Tetragonal ZrPt4Hg4 from first principles

ZrPt4Hg4 was built from ZrPd4Au4 (I4/mmm; itself a constructed crystal) by replacing Pd by Pt, then replacing Au by Hg.

Method
r2SCAN: meta-GGA DFT (VASP), gave the structure
PBEsol: plane-wave DFT (VASP), relaxed for itself
MACE-MPA-0: machine-learned potential, relaxed for itself

Computing times, on virtual CPUs of a shared Intel Xeon server
Method | k-points | One run
r2SCAN (VASP) | 9×9×9 | not given
r2SCAN (GPAW) | 9×9×9 | 6.9 min on 8 CPUs
PBEsol (VASP) | 9×9×9 | not given
r2SCAN-L (VASP) | 9×9×9 | not given
MACE-MPA-0 | n/a | under 1 s on 1 CPU
One run is the wall time to compute the 9-atom cell from scratch, at fixed geometry with those k-points, plus any analysis of its bands, orbitals and charges, which differs between methods.

A machine-learned potential finds that this structure, once disturbed, distorts and gains at least 6 meV per atom. The density of states is a broadened average over interpolated bands, and can be 20% or more from the value at the Fermi level itself.

Structure
The crystal is tetragonal (I4/mmm). Its primitive cell in extended XYZ format, in Å:
9
Lattice="-4.3069 2.2257 -4.3069 4.3069 2.2257 4.3069 4.3069 -2.2257 -4.3069" pbc="T T T"
Zr 0 0 0
Pt 2.831 0 0
Pt 5.783 0 0
Pt 0 0 -2.831
Pt 0 0 -5.783
Hg 2.838 0 -2.838
Hg 1.469 2.226 -1.469
Hg 1.469 2.226 1.469
Hg -1.469 2.226 -1.469

Stability
At 0 K, MACE-MPA-0 finds a vibration that is very soft or unstable.

Properties
Formation energy (eV/atom): r2SCAN gives −0.055, PBEsol gives −0.080, MACE-MPA-0 gives −0.081
Volume per atom (Å³): r2SCAN gives 18.35, PBEsol gives 17.79, MACE-MPA-0 gives 18.43
Bulk modulus (GPa): MACE-MPA-0 gives 140
Density of states within 0.4 eV of E_F (states/eV per atom): r2SCAN gives 0.59, PBEsol gives 0.65

It has no band gap in r2SCAN.